Relaxed surfaces of YMn4C4 (I4/m)

Miller indices refer to the conventional cell with roughly a = 7.7 Å, c = 3.1 Å. A slab's termination, or an adsorbate's site, needn't be the most stable one. Unless it was free, the lattice is the bulk crystal's, which may come from another functional.

A (130) slab (40 C, 40 Mn and 10 Y atoms, net moment 15.3 μB), relaxed in r2SCAN:
90
Lattice="3.2102 0 0 0 24.6117 0 0 0 26.5022" pbc="T T F"
Mn 0 2.864 7.71
Mn 1.605 15.178 7.686
C 1.605 17.117 8.049
C 0 4.812 8.056
C 1.605 7.887 8.206
C 0 20.266 8.184
Mn 0 6.732 8.309
Mn 1.605 19.079 8.278
Y 0 9.844 8.417
C 1.605 11.864 8.421
Y 1.605 22.16 8.424
C 0 24.244 8.471
C 1.605 2.486 8.669
C 0 14.833 8.676
Mn 1.605 0.616 8.833
Mn 0 12.927 8.766
Mn 0 16.759 8.934
Mn 1.605 4.443 8.977
Mn 1.605 7.874 10.185
Mn 0 20.171 10.16
Mn 1.605 11.65 10.362
C 0 22.046 10.446
Mn 0 23.933 10.426
C 1.605 9.788 10.507
C 1.605 0.417 10.699
C 0 12.67 10.681
Y 0 2.433 10.829
Y 1.605 14.771 10.777
C 0 16.888 10.829
C 1.605 4.459 10.866
C 1.605 19.818 11.137
Mn 0 5.609 11.153
C 0 7.531 11.246
Mn 1.605 17.914 11.184
Mn 0 9.407 11.509
Mn 1.605 21.757 11.526
Mn 1.605 0.425 12.594
Mn 0 12.777 12.561
Mn 1.605 4.244 12.736
C 0 14.654 12.783
Mn 0 16.553 12.758
C 1.605 2.359 12.946
C 0 5.234 13.109
C 1.605 17.669 13.073
Y 1.605 7.384 13.251
Y 0 19.689 13.251
C 0 9.533 13.393
C 1.605 21.71 13.429
C 1.605 12.408 13.556
C 0 0.113 13.72
Mn 0 22.826 13.744
Mn 1.605 10.523 13.766
Mn 0 1.99 13.941
Mn 1.605 14.342 13.908
Mn 0 5.36 14.993
Mn 1.605 17.622 14.976
C 0 7.236 15.256
Mn 0 9.158 15.349
Mn 1.605 21.464 15.318
C 1.605 19.561 15.365
C 1.605 10.308 15.636
Y 0 12.334 15.673
C 0 22.491 15.673
Y 1.605 24.608 15.726
C 0 2.097 15.821
C 1.605 14.35 15.803
C 1.605 4.979 15.996
Mn 1.605 3.117 16.14
Mn 0 15.446 16.076
C 0 17.332 16.057
Mn 1.605 6.893 16.317
Mn 0 19.208 16.342
Mn 1.605 10.324 17.525
Mn 0 22.62 17.568
Mn 0 1.84 17.736
Mn 1.605 14.151 17.67
C 1.605 12.281 17.833
C 0 24.546 17.826
C 0 15.134 18.031
C 1.605 2.903 18.081
Y 0 4.923 18.085
Y 1.605 17.219 18.078
Mn 0 8.035 18.193
Mn 1.605 20.299 18.225
C 1.605 6.88 18.296
C 0 19.113 18.318
C 0 9.955 18.446
C 1.605 22.262 18.453
Mn 0 11.903 18.793
Mn 1.605 24.2 18.816

A (100) slab (32 C, 32 Mn and 8 Y atoms, net moment 10.3 μB), relaxed in r2SCAN:
72
Lattice="6.4205 0 0 0 7.7829 0 0 0 30.8658" pbc="T T F"
Y 1.605 4.131 7.831
C 0.055 5.982 8.495
C 3.155 5.982 8.495
Mn 0.04 1.316 8.73
Mn 3.17 1.316 8.73
Mn 4.815 6.66 9.068
Mn 1.605 6.701 9.197
C 0.055 3.116 9.423
C 3.155 3.116 9.423
C 4.815 0.692 9.49
C 1.605 0.709 9.64
Mn 3.241 4.894 10.181
Mn 6.39 4.894 10.181
Mn 4.815 2.509 10.384
Mn 1.605 2.493 10.471
C 1.605 5.834 10.841
C 4.815 5.882 10.778
Y 3.217 7.767 11.577
Y 6.414 7.767 11.577
C 4.815 1.878 12.24
C 1.605 1.903 12.281
Mn 1.605 5.307 12.641
Mn 4.815 5.296 12.603
Mn 3.229 2.867 12.908
Mn 6.402 2.867 12.908
C 0.004 4.662 13.574
C 3.206 4.662 13.574
C 1.605 7.028 13.552
C 4.815 7.03 13.55
Mn 1.605 1.09 13.975
Mn 4.815 1.089 13.97
Mn 3.218 6.369 14.395
Mn 6.412 6.369 14.395
C 3.216 1.902 14.642
C 6.415 1.902 14.642
Y 1.605 3.891 15.431
Y 4.815 3.892 15.434
C 0.005 5.881 16.224
C 3.205 5.881 16.224
Mn 0.008 1.414 16.471
Mn 3.202 1.414 16.471
Mn 1.605 6.694 16.896
Mn 4.815 6.693 16.891
C 1.605 0.753 17.316
C 4.815 0.755 17.314
C 3.215 3.121 17.292
C 6.416 3.121 17.292
Mn 0.018 4.916 17.957
Mn 3.192 4.916 17.957
Mn 4.815 2.476 18.225
Mn 1.605 2.487 18.263
C 1.605 5.905 18.626
C 4.815 5.88 18.585
Y 0.006 0.016 19.289
Y 3.204 0.016 19.289
C 4.815 1.949 20.025
C 1.605 1.9 20.088
Mn 4.815 5.29 20.395
Mn 1.605 5.274 20.482
Mn 0.03 2.889 20.685
Mn 3.18 2.889 20.685
C 4.815 7.074 21.226
C 3.266 4.667 21.442
C 6.365 4.667 21.442
C 1.605 7.091 21.376
Mn 4.815 1.082 21.669
Mn 1.605 1.123 21.797
Mn 3.251 6.467 22.136
Mn 6.38 6.467 22.136
C 3.265 1.801 22.371
C 6.366 1.801 22.371
Y 4.815 3.652 23.034

A (110) slab (32 C, 32 Mn and 8 Y atoms, net moment 9.3 μB), relaxed in r2SCAN with the first 28 atoms held:
72
Lattice="6.4205 0 0 0 11.0067 0 0 0 26.3067" pbc="T T F"
C 1.605 4.631 11.194
C 4.815 4.631 11.194
C 0 10.215 11.296
C 3.21 10.215 11.296
Mn 0 8.503 12.132
Mn 3.21 8.503 12.132
Mn 1.605 3.014 12.169
Mn 4.815 3.014 12.169
C 0 1.959 12.281
C 3.21 1.959 12.281
C 1.605 7.361 12.361
C 4.815 7.361 12.361
Y 1.605 0 13.153
Y 4.815 0 13.153
Y 0 5.503 13.153
Y 3.21 5.503 13.153
C 1.605 3.646 13.945
C 4.815 3.646 13.945
C 0 9.047 14.026
C 3.21 9.047 14.026
Mn 1.605 7.992 14.138
Mn 4.815 7.992 14.138
Mn 0 2.503 14.175
Mn 3.21 2.503 14.175
C 0 0.792 15.011
C 3.21 0.792 15.011
C 1.605 6.376 15.113
C 4.815 6.376 15.113
Y 1.61 5.343 7.939
Y 0.002 10.837 7.968
C 3.113 3.547 8.634
C 0.092 3.582 8.551
C 1.513 9.004 8.627
C 4.882 8.973 8.721
Mn 4.832 2.76 9.107
Mn 1.575 2.682 9.249
Mn 3.175 8.216 9.159
Mn 0.019 8.151 9.295
C 1.562 0.813 9.519
C 4.864 0.842 9.522
C 3.174 6.34 9.539
C 0.033 6.314 9.558
Mn 3.221 4.593 10.191
Mn 6.403 4.585 10.191
Mn 1.64 10.099 10.212
Mn 4.784 10.096 10.217
Mn 3.222 1.054 10.597
Mn 4.796 6.542 10.634
Mn 6.416 1.026 10.677
Mn 1.614 6.552 10.695
Mn 4.825 4.455 15.611
Mn 3.205 9.981 15.63
Mn 1.586 4.464 15.672
Mn 0.012 9.953 15.709
Mn 1.574 0.911 16.09
Mn 4.85 0.908 16.095
Mn 0.011 6.413 16.115
Mn 3.193 6.421 16.115
C 3.243 4.693 16.749
C 6.384 4.667 16.768
C 1.654 10.164 16.785
C 4.772 10.193 16.787
Mn 3.229 2.856 17.012
Mn 6.385 2.791 17.148
Mn 4.785 8.324 17.058
Mn 1.622 8.246 17.2
C 1.672 2.034 17.585
C 4.724 2.002 17.68
C 6.324 7.46 17.673
C 3.302 7.425 17.756
Y 3.212 0.169 18.339
Y 4.82 5.664 18.368

A (310) slab (40 C, 40 Mn and 10 Y atoms), relaxed in r2SCAN:
90
Lattice="3.2102 0 0 0 24.6117 0 0 0 27.4529" pbc="T T F"
C 0 7.214 7.891
C 1.605 19.521 7.891
C 0 3.263 8.284
C 1.605 15.571 8.282
Mn 0 5.196 8.57
Mn 1.605 7.161 8.637
Mn 1.605 17.503 8.57
Mn 0 19.468 8.637
Y 0 0.307 8.92
Mn 0 9.321 8.922
Y 1.605 12.609 8.921
Mn 1.605 21.628 8.921
Mn 1.605 3.25 9.116
Mn 0 15.556 9.114
C 1.605 5.423 9.656
C 0 17.73 9.655
C 1.605 8.58 9.768
C 0 20.887 9.768
C 0 11.009 10.031
C 1.605 23.317 10.029
C 1.605 1.676 10.183
C 0 13.98 10.181
Mn 1.605 10.14 10.938
Mn 0 22.448 10.937
Mn 0 2.19 11.172
Mn 1.605 14.495 11.17
Y 0 7.361 11.307
Y 1.605 19.669 11.307
Mn 1.605 4.668 11.443
Mn 0 16.974 11.442
Mn 1.605 0.133 11.497
Mn 0 12.438 11.498
C 0 3.806 12.096
C 1.605 16.112 12.094
C 0 0.868 12.482
C 1.605 13.175 12.483
C 1.605 9.006 12.583
C 0 21.315 12.584
C 1.605 6.075 12.767
C 0 18.382 12.766
Mn 0 5.175 13.474
Mn 0 9.636 13.495
Mn 1.605 17.481 13.473
Mn 1.605 21.942 13.496
Y 1.605 2.461 13.726
Y 0 14.767 13.726
Mn 1.605 7.592 13.957
Mn 1.605 12.053 13.98
Mn 0 19.898 13.957
Mn 0 24.359 13.979
C 0 11.152 14.687
C 1.605 23.459 14.686
C 0 8.219 14.869
C 1.605 20.528 14.87
C 0 4.055 14.971
C 1.605 16.359 14.97
C 0 1.116 15.357
C 1.605 13.422 15.359
Mn 1.605 0.255 16.009
Mn 1.605 4.789 15.956
Mn 0 12.56 16.011
Mn 0 17.096 15.955
Y 1.605 9.865 16.145
Y 0 22.173 16.146
Mn 0 2.732 16.281
Mn 1.605 15.039 16.283
Mn 0 7.086 16.516
Mn 1.605 19.394 16.515
C 1.605 3.247 17.27
C 0 15.554 17.272
C 1.605 6.217 17.424
C 0 18.525 17.422
C 0 8.647 17.685
C 1.605 20.954 17.685
C 0 11.804 17.798
C 1.605 24.111 17.796
Mn 1.605 1.672 18.337
Mn 0 13.978 18.338
Y 0 4.615 18.533
Mn 1.605 7.906 18.531
Y 1.605 16.925 18.532
Mn 0 20.213 18.531
Mn 0 10.066 18.816
Mn 1.605 22.373 18.816
Mn 1.605 12.031 18.883
Mn 0 24.338 18.883
C 0 1.659 19.169
C 1.605 13.963 19.171
C 1.605 10.013 19.562
C 0 22.32 19.562

A (121) slab (40 C, 40 Mn and 10 Y atoms, net moment 0.7 μB), relaxed in r2SCAN:
90
Lattice="8.419 0 0 -2.4482 9.7879 0 0 0 26.8767" pbc="T T F"
C 3.685 8.92 8.056
C 1.535 3.66 8.444
C 4.675 5.922 8.425
C 1.404 0.842 8.595
Mn 2.995 4.933 8.572
Mn 5.662 9.66 8.629
Mn 2.943 2.057 8.706
Y 5.93 3.703 8.658
Y 0.561 8.587 8.701
C 7.138 1.62 8.826
Mn 6.312 6.672 8.843
Mn 5.593 0.619 8.89
C 1.891 6.521 8.906
Mn 0.455 5.215 9.023
Mn 3.589 7.408 8.979
Mn 0.43 2.349 9.066
C 3.731 3.594 9.752
C -1.866 8.267 9.795
C 3.996 0.759 9.88
C -1.25 5.447 10.022
Mn 7.119 1.564 10.92
C 0.337 2.712 10.929
Mn 2.05 3.658 10.92
Mn 1.914 6.73 10.871
C 3.526 7.698 10.927
Mn 4.309 2.313 10.966
Y 1.735 0.492 11.114
Y 4.757 5.397 11.122
Mn -0.948 7.127 11.122
C 0.706 8.159 11.236
Mn 5.192 8.463 11.178
Mn -0.88 4.121 11.31
Mn 2.325 9.303 11.258
C 5.977 3.087 11.359
C 2.304 5.296 12.029
C 7.792 0.282 12.249
C 2.942 2.511 12.309
C 6.012 7.306 12.464
Mn 0.726 8.427 13.149
C -0.877 4.565 13.176
C 2.307 9.487 13.215
Mn 5.969 3.416 13.287
Mn 3.063 4.139 13.315
Mn 0.812 5.477 13.315
Y 0.537 2.305 13.438
Y 3.523 7.198 13.438
Mn 6.43 0.47 13.562
Mn 3.525 1.193 13.589
Mn -2.186 8.92 13.561
C 1.951 0.044 13.701
C 4.738 4.91 13.662
Mn 6.319 5.97 13.728
C 1.033 7.091 14.413
C 6.551 2.098 14.568
C 1.702 4.327 14.628
C 4.741 9.101 14.848
C 3.517 1.522 15.518
Mn 1.955 0.488 15.566
Mn 4.721 5.094 15.619
C 6.339 6.238 15.641
Mn 1.853 5.934 15.698
Y -0.66 4.117 15.763
Mn -0.426 7.269 15.755
Y 2.289 9 15.754
C 0.738 1.897 15.947
Mn 5.184 2.296 15.911
Mn 7.443 0.951 15.957
Mn 2.374 3.045 15.957
C 3.52 6.699 15.95
Mn 5.131 7.667 16.005
C -0.124 8.95 16.855
C 5.497 3.85 16.996
C 5.762 1.015 17.125
C 0.492 6.129 17.082
Mn 0.645 2.26 17.81
Mn 3.456 6.989 17.898
Mn -1.828 9.182 17.853
Mn 3.9 3.99 17.987
Mn 0.733 7.725 18.034
C 5.155 7.876 17.97
C 2.356 2.989 18.051
Y 3.563 0.906 18.218
Mn 6.551 2.552 18.171
Mn 1.383 4.737 18.247
Y 6.484 5.809 18.176
C -0.329 3.767 18.282
Mn 4.05 9.464 18.304
C 7.959 0.949 18.433
C 2.37 8.475 18.452
C 3.361 5.477 18.821

A (120) slab (32 C, 32 Mn and 8 Y atoms, net moment 13.5 μB), relaxed in r2SCAN with the first 27 atoms held:
72
Lattice="3.2102 0 0 0 17.4031 0 0 0 29.2611" pbc="T T F"
C 0 1.576 12.618
Mn 0 3.461 12.581
C 1.605 15.935 12.726
Mn 0 10.754 12.91
Y 0 13.922 12.89
Mn 0 17.091 12.87
C 1.605 11.91 13.054
Mn 0 6.981 13.2
C 0 8.865 13.162
C 1.605 6.753 14.236
Mn 1.605 8.722 14.319
C 0 3.875 14.422
Y 1.605 1.74 14.631
Mn 1.605 4.911 14.65
Mn 1.605 15.972 14.611
C 0 17.009 14.839
Mn 1.605 12.162 14.942
C 1.605 14.131 15.025
C 0 12.018 16.099
Mn 0 13.903 16.061
C 1.605 8.974 16.207
Mn 0 3.792 16.391
Y 0 6.961 16.371
Mn 0 10.13 16.351
C 1.605 4.949 16.535
C 0 1.904 16.643
Mn 0 0.019 16.68
C 0 13.708 7.817
Y 1.605 15.522 7.788
Mn 1.605 8.632 8.059
C 1.605 10.597 8.15
Mn 1.605 12.55 8.13
C 0 8.443 9.093
Mn 0 10.374 9.081
C 1.605 5.521 9.231
C 1.605 1.542 9.429
Mn 0 6.586 9.45
Y 0 3.5 9.474
Mn 0 0.439 9.65
C 0 15.904 9.652
Mn 0 13.968 9.797
C 1.605 13.743 10.782
Mn 1.605 15.762 10.824
C 0 10.804 10.939
Mn 1.605 11.864 11.14
Mn 1.605 5.528 11.198
Y 1.605 8.699 11.173
C 0 6.598 11.363
Mn 1.605 1.693 11.47
C 1.605 3.674 11.526
C 1.605 17.195 17.724
Mn 1.605 1.736 17.757
C 0 14.298 17.895
Mn 1.605 9.022 18.138
Y 1.605 12.2 18.084
Mn 1.605 15.358 18.064
C 0 10.106 18.325
Mn 1.605 5.15 18.417
C 1.605 7.138 18.565
C 0 4.927 19.428
Mn 0 3.039 19.476
Mn 0 6.818 19.513
C 1.605 1.944 19.751
Mn 0 14.327 19.805
Y 0 17.397 19.786
C 1.605 15.384 20.03
Mn 0 10.564 20.172
C 0 12.487 20.166
Mn 1.605 8.455 20.922
C 0 7.55 21.132
C 1.605 10.362 21.109
Mn 1.605 12.308 21.203
